Relaxed structures from a DFT study of Cl on C's site in SiC (P63mc)

They can include metastable forms and reference structures, such as a clean host or a free molecule. Learned potentials proposed many of the starting structures, and made any amorphous part.

A periodic cell (C47ClSi48, charge +2, net moment 1 μB), relaxed in DD-RSH-CAM:
96
Lattice="0 0 10.0772 9.2335 5.3309 0 0 10.6619 0" pbc="T T T"
C 1.559 2.671 1.856
C 0.003 5.325 1.884
C 3.084 5.327 1.881
C 6.159 5.326 1.886
C 1.54 7.99 1.884
C 4.619 7.994 1.882
C 7.681 8 1.858
C 0.002 10.636 1.86
C 3.082 10.658 1.884
C 6.157 10.657 1.881
C 4.62 13.326 1.88
C 7.698 13.319 1.884
Si 0.003 1.771 2.149
Si 4.618 4.437 2.511
Si 1.545 4.453 2.498
Si 0.002 7.102 2.512
Si 3.08 7.103 2.507
Si 6.142 7.098 2.501
Si 1.554 9.758 2.499
Si 4.62 9.769 2.513
Si 7.692 9.783 2.499
Si 3.095 12.429 2.497
Si 6.155 12.433 2.507
Si 7.684 15.088 2.502
Cl 0 1.77 4.407
C 4.627 4.442 4.405
C 1.551 4.465 4.402
C 0.004 7.096 4.407
C 3.081 7.097 4.399
C 6.129 7.091 4.401
C 1.572 9.74 4.399
C 4.614 9.773 4.407
C 7.689 9.809 4.398
C 3.109 12.43 4.401
C 6.153 12.438 4.399
C 7.675 15.077 4.403
Si 0.001 5.338 5.048
Si 6.152 5.321 5.049
Si 3.115 5.352 5.042
Si 1.555 7.951 5.043
Si 4.583 8.004 5.044
Si 3.091 10.651 5.046
Si 6.131 10.688 5.042
Si 4.658 13.338 5.041
Si 7.689 13.281 5.045
Si 1.868 2.849 5.165
Si 7.322 8.214 5.188
Si 0.01 10.227 5.186
C 1.551 2.668 6.946
C 0.002 5.33 6.923
C 3.084 5.331 6.924
C 6.159 5.324 6.924
C 1.547 7.985 6.925
C 4.614 7.989 6.925
C 3.083 10.653 6.922
C 6.153 10.664 6.924
C 4.624 13.323 6.923
C 7.693 13.317 6.927
C 7.688 7.995 6.957
C 0.003 10.644 6.957
Si 0.004 3.567 7.553
Si 3.117 3.57 7.573
Si 1.549 6.214 7.561
Si 4.619 6.221 7.56
Si 7.685 6.206 7.559
Si 0.004 8.836 7.576
Si 3.083 8.872 7.561
Si 6.123 8.901 7.574
Si 1.559 11.538 7.551
Si 7.69 11.547 7.56
Si 4.622 11.551 7.561
Si 6.163 14.204 7.561
C 0.005 3.552 9.438
C 7.696 6.211 9.443
C 1.544 11.546 9.436
C 4.616 11.55 9.45
C 3.098 3.56 9.45
C 1.545 6.211 9.45
C 4.625 6.218 9.45
C 0.006 8.861 9.457
C 3.078 8.883 9.451
C 6.145 8.89 9.456
C 7.698 11.541 9.451
C 6.165 14.211 9.451
Si 1.56 2.671 10.021
Si 7.681 8.001 10.022
Si 0.005 10.636 10.024
Si 0.005 5.331 10.067
Si 3.086 5.335 10.071
Si 6.154 5.323 10.069
Si 1.548 7.984 10.074
Si 4.61 7.992 10.071
Si 3.084 10.656 10.067
Si 6.153 10.666 10.071
Si 4.629 13.322 10.07
Si 7.694 13.313 10.073

A periodic cell (C47ClSi48, charge +1), relaxed in DD-RSH-CAM:
96
Lattice="0 0 10.0772 9.2335 5.3309 0 0 10.6619 0" pbc="T T T"
C 1.549 2.671 1.86
C 4.61 2.665 1.882
C 3.074 5.325 1.883
C 6.149 5.327 1.881
C 1.533 7.988 1.884
C 4.611 7.994 1.884
C 7.673 8.004 1.862
C 3.071 10.66 1.882
C 6.145 10.661 1.883
C 9.229 10.657 1.882
C 7.689 13.323 1.885
C 9.23 15.969 1.862
Si 9.226 7.103 2.189
Si 4.612 4.44 2.515
Si 7.676 4.431 2.507
Si 1.535 4.454 2.504
Si 3.073 7.103 2.517
Si 6.137 7.097 2.507
Si 1.546 9.757 2.506
Si 4.608 9.77 2.518
Si 7.684 9.788 2.506
Si 3.086 12.43 2.504
Si 6.148 12.437 2.517
Si 9.226 12.433 2.517
C 4.618 4.443 4.408
C 7.657 4.42 4.401
C 1.543 4.469 4.405
C 3.074 7.098 4.406
C 6.117 7.084 4.398
Cl 9.221 7.102 4.411
C 1.577 9.739 4.396
C 4.601 9.779 4.408
C 7.685 9.823 4.395
C 3.103 12.43 4.404
C 6.144 12.44 4.406
C 9.23 12.423 4.408
Si 6.144 5.324 5.046
Si 3.105 5.351 5.044
Si 1.542 7.959 5.048
Si 3.079 10.651 5.046
Si 6.125 10.682 5.049
Si 9.224 10.668 5.046
Si 4.647 13.34 5.044
Si 4.585 8.01 5.052
Si 7.689 13.29 5.051
Si 1.855 2.847 5.165
Si 7.244 8.257 5.218
Si 0.002 10.153 5.214
C 1.544 2.669 6.947
C 4.614 2.663 6.926
C 3.074 5.33 6.926
C 6.15 5.327 6.926
C 1.542 7.98 6.93
C 4.598 7.99 6.933
C 3.071 10.656 6.926
C 6.142 10.674 6.931
C 9.225 10.659 6.926
C 7.68 13.315 6.933
C 7.683 7.992 6.968
C 9.224 15.984 6.967
Si 3.104 3.569 7.567
Si 1.542 6.213 7.562
Si 4.606 6.226 7.558
Si 7.683 6.212 7.561
Si 3.071 8.869 7.561
Si 6.116 8.9 7.557
Si 9.229 8.889 7.553
Si 1.54 11.544 7.552
Si 4.614 11.556 7.562
Si 7.677 11.552 7.561
Si 6.156 14.203 7.558
Si 9.227 14.174 7.559
C 1.535 0.886 9.441
C 4.614 6.22 9.45
C 7.684 6.213 9.448
C 9.229 8.883 9.442
C 6.155 14.213 9.45
C 3.088 3.56 9.451
C 1.535 6.208 9.452
C 3.067 8.883 9.453
C 6.134 8.895 9.454
C 7.688 11.542 9.453
C 4.604 11.552 9.452
C 9.231 14.192 9.455
Si 1.548 2.671 10.026
Si 7.669 8.003 10.026
Si 9.227 15.968 10.026
Si 3.078 5.335 10.072
Si 6.145 5.324 10.068
Si 1.537 7.983 10.073
Si 4.603 7.996 10.073
Si 3.074 10.656 10.068
Si 6.143 10.666 10.073
Si 9.227 10.662 10.068
Si 4.62 13.325 10.072
Si 7.687 13.316 10.073

A periodic cell (C47ClSi48, net moment 1 μB), relaxed in DD-RSH-CAM:
96
Lattice="0 0 10.0772 9.2335 5.3309 0 0 10.6619 0" pbc="T T T"
C 1.581 2.69 1.869
C 3.077 5.331 1.887
C 6.151 5.327 1.885
Si 9.226 7.104 1.94
C 1.537 7.987 1.888
C 4.606 7.995 1.888
C 7.642 8.021 1.868
C 3.069 10.662 1.885
C 6.147 10.664 1.887
C 9.23 10.655 1.885
C 4.617 13.326 1.887
C 7.688 13.318 1.889
C 9.229 15.934 1.869
Si 1.541 4.447 2.509
Si 4.611 4.439 2.517
Si 3.073 7.104 2.52
Si 6.138 7.103 2.511
Si 1.539 9.758 2.51
Si 4.609 9.772 2.516
Si 7.682 9.781 2.51
Si 3.083 12.438 2.509
Si 6.149 12.435 2.52
Si 9.229 12.433 2.517
Si 7.683 15.091 2.51
C 4.617 4.442 4.41
C 1.543 4.468 4.41
C 3.074 7.102 4.413
C 6.116 7.082 4.403
Cl 9.219 7.1 4.439
C 1.576 9.739 4.402
C 4.6 9.778 4.407
C 7.687 9.825 4.399
C 3.103 12.429 4.41
C 6.146 12.436 4.413
C 9.229 12.425 4.408
C 7.658 15.082 4.406
Si 3.103 5.348 5.046
Si 6.143 5.324 5.046
Si 3.08 10.652 5.046
Si 9.226 10.668 5.046
Si 4.643 13.338 5.046
Si 1.538 7.964 5.051
Si 4.593 8.011 5.057
Si 6.128 10.671 5.053
Si 7.692 13.295 5.054
Si 1.823 2.828 5.159
Si 7.267 8.245 5.214
Si 0.004 10.203 5.201
C 3.076 5.332 6.927
C 6.147 5.325 6.924
C 1.542 7.978 6.933
C 4.592 7.989 6.937
C 3.073 10.655 6.924
C 6.141 10.677 6.935
C 9.225 10.66 6.925
C 4.617 13.325 6.927
C 7.679 13.312 6.934
C 1.547 2.67 6.952
C 7.68 7.994 6.974
C 9.224 15.977 6.97
Si 3.103 3.568 7.566
Si 1.542 6.211 7.566
Si 4.607 6.226 7.563
Si 7.681 6.21 7.563
Si 3.07 8.871 7.566
Si 6.115 8.9 7.553
Si 9.229 8.888 7.556
Si 1.54 11.544 7.555
Si 7.678 11.549 7.565
Si 4.612 11.556 7.567
Si 6.157 14.203 7.562
Si 9.226 14.173 7.559
C 3.085 3.558 9.445
C 7.67 6.205 9.439
C 6.136 8.894 9.444
C 9.229 8.897 9.435
C 1.547 11.54 9.434
C 9.231 14.194 9.446
C 1.536 6.213 9.456
C 4.611 6.22 9.455
C 3.069 8.882 9.458
C 7.689 11.544 9.458
C 4.609 11.55 9.457
C 6.154 14.209 9.455
Si 1.53 2.661 10.042
Si 9.226 5.327 10.041
Si 7.686 7.993 10.04
Si 3.074 5.329 10.074
Si 6.144 5.323 10.069
Si 1.533 7.989 10.076
Si 4.609 7.997 10.075
Si 3.074 10.658 10.068
Si 6.146 10.659 10.075
Si 9.229 10.661 10.069
Si 4.613 13.324 10.075
Si 7.691 13.32 10.076

A periodic cell (C47ClSi48, charge -1), relaxed in DD-RSH-CAM:
96
Lattice="0 0 10.0772 9.2335 5.3309 0 0 10.6619 0" pbc="T T T"
Si 3.073 5.32 0.003
Si 4.621 7.994 0.004
Si 6.16 10.652 0.004
Si 4.614 13.323 0.004
Si 0.001 1.77 1.792
C 1.604 2.698 1.895
C 0 5.314 1.888
C 3.084 5.333 1.892
C 6.156 5.334 1.888
C 1.542 7.986 1.888
C 4.608 7.995 1.893
C 7.633 8.029 1.892
C 0.003 10.586 1.881
C 3.081 10.666 1.889
C 6.152 10.666 1.893
C 4.628 13.326 1.895
C 7.696 13.318 1.888
Si 3.087 1.784 2.515
Si 1.552 4.439 2.514
Si 4.617 4.441 2.518
Si 0.001 7.097 2.511
Si 3.073 7.105 2.521
Si 6.145 7.114 2.514
Si 1.54 9.762 2.515
Si 4.617 9.771 2.519
Si 7.68 9.772 2.514
Si 6.163 12.438 2.521
Si 7.696 15.095 2.516
C 4.615 4.44 4.414
C 7.637 4.432 4.394
C 1.554 4.468 4.42
C 0.003 7.068 4.392
C 3.068 7.102 4.418
C 6.127 7.104 4.42
Cl 9.229 7.109 4.435
C 1.601 9.756 4.388
C 4.62 9.773 4.416
C 7.682 9.804 4.42
C 3.106 12.434 4.421
C 6.17 12.44 4.417
Si 0.001 5.338 5.046
Si 6.148 5.322 5.044
Si 3.103 5.356 5.048
Si 4.577 8.003 5.048
Si 3.086 10.649 5.044
Si 6.137 10.692 5.048
Si 4.662 13.334 5.047
Si 1.794 2.812 5.148
Si 1.5 7.991 5.072
Si 7.433 8.151 5.149
Si 7.742 13.324 5.076
Si 0.005 10.002 5.282
C 0.002 5.338 6.919
C 3.085 5.323 6.931
C 6.149 5.323 6.919
C 4.615 7.996 6.93
C 3.082 10.652 6.92
C 6.149 10.66 6.932
C 4.622 13.322 6.931
C 1.556 2.674 6.95
C 9.229 5.348 6.993
C 1.571 7.964 6.955
C 7.673 8.007 6.951
C 7.665 13.297 6.959
Si 0.001 8.847 7.531
Si 0.001 3.573 7.552
Si 3.107 3.563 7.59
Si 1.554 6.21 7.577
Si 4.615 6.223 7.564
Si 7.681 6.209 7.561
Si 3.08 8.87 7.574
Si 6.126 8.898 7.591
Si 1.55 11.539 7.559
Si 4.617 11.549 7.567
Si 7.686 11.546 7.575
Si 6.16 14.203 7.572
C 0.002 3.586 9.409
C 7.657 6.192 9.42
C 0.005 8.868 9.44
C 1.577 11.524 9.422
C 3.078 3.546 9.459
C 1.541 6.209 9.465
C 4.61 6.219 9.456
C 3.083 8.881 9.464
C 6.158 8.881 9.46
C 4.625 11.548 9.458
C 7.695 11.543 9.464
C 6.155 14.21 9.462
Si 0 0.029 10.055
Si 1.485 2.627 10.071
Si 0.001 5.325 10.07
Si 6.146 5.326 10.07
Si 1.531 7.996 10.075
Si 7.751 7.957 10.07
Si 3.087 10.658 10.071
Si 7.706 13.329 10.075

A periodic cell (C47ClSi48, charge +2, net moment 1 μB), relaxed in DD-RSH-CAM:
96
Lattice="0 0 10.0772 9.2335 5.3309 0 0 10.6619 0" pbc="T T T"
Si 1.546 7.989 -0.001
Si 6.154 10.675 0.001
Si 7.693 13.324 0.001
C 1.554 2.676 1.855
C 4.617 2.67 1.885
C 0 5.332 1.887
C 3.079 5.333 1.886
C 6.153 5.334 1.883
C 1.54 7.996 1.886
C 4.617 8.001 1.884
C 7.678 8.009 1.857
C 0.002 10.643 1.861
C 3.082 10.666 1.883
C 6.154 10.667 1.888
C 7.697 13.33 1.888
Si 9.232 7.108 2.149
Si 4.615 4.445 2.512
Si 7.68 4.439 2.504
Si 1.541 4.457 2.499
Si 0.001 7.11 2.514
Si 3.079 7.11 2.511
Si 6.141 7.105 2.498
Si 1.555 9.767 2.503
Si 4.617 9.775 2.514
Si 7.69 9.79 2.499
Si 3.091 12.437 2.498
Si 6.156 12.445 2.512
C 4.623 4.446 4.407
C 7.658 4.424 4.396
C 1.554 4.473 4.404
C 0.002 7.093 4.404
C 3.081 7.102 4.404
C 6.133 7.109 4.403
Cl 9.231 7.106 4.41
C 1.581 9.75 4.391
C 4.612 9.78 4.41
C 7.681 9.809 4.403
C 3.102 12.441 4.403
C 6.155 12.439 4.404
Si 0.002 5.344 5.05
Si 6.15 5.328 5.045
Si 3.113 5.36 5.044
Si 1.543 7.964 5.05
Si 4.577 8.011 5.042
Si 3.084 10.658 5.046
Si 6.125 10.696 5.045
Si 4.66 13.342 5.043
Si 7.697 13.296 5.052
Si 1.846 2.848 5.157
Si 7.385 8.184 5.158
Si 0.005 10.109 5.238
C 1.551 2.675 6.944
C 0.002 5.338 6.925
C 3.086 5.336 6.927
C 6.158 5.334 6.921
C 1.552 7.985 6.934
C 4.612 8.002 6.923
C 7.682 8.009 6.945
C 3.077 10.663 6.923
C 6.151 10.671 6.928
C 4.625 13.331 6.926
C 7.684 13.32 6.937
C 9.23 5.335 6.978
Si 0.003 3.578 7.553
Si 3.116 3.576 7.576
Si 1.55 6.219 7.567
Si 4.621 6.229 7.56
Si 7.681 6.216 7.562
Si 0.003 8.846 7.571
Si 3.076 8.883 7.565
Si 6.119 8.909 7.577
Si 1.553 11.544 7.559
Si 4.615 11.558 7.561
Si 7.691 11.554 7.566
Si 6.163 14.216 7.565
C 0.002 3.555 9.438
C 4.617 6.228 9.45
C 7.692 6.223 9.446
C 1.544 11.552 9.444
C 3.096 3.566 9.451
C 6.162 3.558 9.454
C 1.542 6.213 9.456
C 0.005 8.863 9.461
C 3.077 8.89 9.454
C 6.141 8.902 9.452
C 7.696 11.549 9.455
C 4.62 11.559 9.451
Si 1.559 2.676 10.021
Si 7.674 8.01 10.022
Si 0 10.639 10.024
Si 0 5.334 10.07
Si 3.083 5.34 10.076
Si 6.149 5.333 10.068
Si 4.608 8 10.074
Si 3.086 10.664 10.068
Si 4.629 13.332 10.075

A periodic cell (C47ClSi48, charge +1, net moment 2 μB), relaxed in DD-RSH-CAM:
96
Lattice="0 0 10.0772 9.2335 5.3309 0 0 10.6619 0" pbc="T T T"
Si 0.001 1.776 1.901
C 1.588 2.693 1.862
C 0.003 5.327 1.883
C 3.084 5.334 1.881
C 6.16 5.332 1.884
C 1.542 7.99 1.882
C 4.613 7.998 1.882
C 7.649 8.024 1.862
C 0.002 10.607 1.862
C 3.076 10.664 1.883
C 6.153 10.666 1.881
C 4.623 13.329 1.881
C 7.695 13.321 1.882
Si 1.548 4.449 2.499
Si 4.618 4.442 2.508
Si 0.001 7.106 2.508
Si 3.079 7.107 2.505
Si 6.145 7.109 2.5
Si 1.544 9.761 2.499
Si 4.616 9.774 2.508
Si 7.687 9.783 2.499
Si 3.09 12.442 2.499
Si 6.156 12.438 2.505
Si 7.692 15.093 2.499
C 4.623 4.445 4.403
C 1.55 4.469 4.404
C 0.001 7.101 4.403
C 3.079 7.106 4.401
C 6.126 7.096 4.402
Cl 9.228 7.104 4.419
C 1.57 9.746 4.401
C 4.611 9.777 4.403
C 7.689 9.814 4.399
C 3.108 12.433 4.404
C 6.154 12.44 4.401
C 7.673 15.083 4.403
Si 0.001 5.342 5.043
Si 6.149 5.326 5.043
Si 3.109 5.354 5.039
Si 1.548 7.962 5.041
Si 4.588 8.009 5.043
Si 3.089 10.655 5.043
Si 6.132 10.684 5.042
Si 4.653 13.341 5.039
Si 7.691 13.292 5.043
Si 1.839 2.837 5.158
Si 7.346 8.204 5.178
Si 0.007 10.273 5.171
C 1.552 2.672 6.948
C 0.001 5.335 6.917
C 3.084 5.336 6.921
C 6.152 5.327 6.917
C 1.545 7.986 6.923
C 4.606 7.996 6.924
C 3.083 10.659 6.917
C 6.15 10.672 6.923
C 4.625 13.328 6.921
C 7.691 13.318 6.923
C 7.683 8.001 6.956
C 0 10.646 6.954
Si 0.002 3.571 7.553
Si 3.114 3.573 7.571
Si 1.547 6.216 7.561
Si 4.617 6.227 7.559
Si 7.68 6.209 7.555
Si 0.001 8.843 7.57
Si 3.076 8.879 7.561
Si 6.121 8.905 7.568
Si 1.556 11.541 7.552
Si 7.69 11.55 7.56
Si 4.62 11.557 7.561
Si 6.164 14.21 7.559
C 0.003 3.571 9.428
C 3.094 3.562 9.442
C 4.619 6.223 9.45
C 7.68 6.21 9.428
C 0.004 8.868 9.444
C 6.144 8.895 9.443
C 1.555 11.543 9.428
C 6.162 14.214 9.45
C 1.544 6.217 9.45
C 3.077 8.885 9.451
C 7.695 11.549 9.451
C 4.618 11.554 9.45
Si 1.54 2.666 10.034
Si 7.695 7.996 10.033
Si 0.001 10.661 10.034
Si 0.002 5.335 10.064
Si 3.082 5.333 10.07
Si 6.152 5.328 10.064
Si 1.542 7.993 10.071
Si 4.615 7.999 10.071
Si 3.083 10.66 10.064
Si 6.154 10.665 10.07
Si 4.622 13.327 10.07
Si 7.697 13.323 10.071
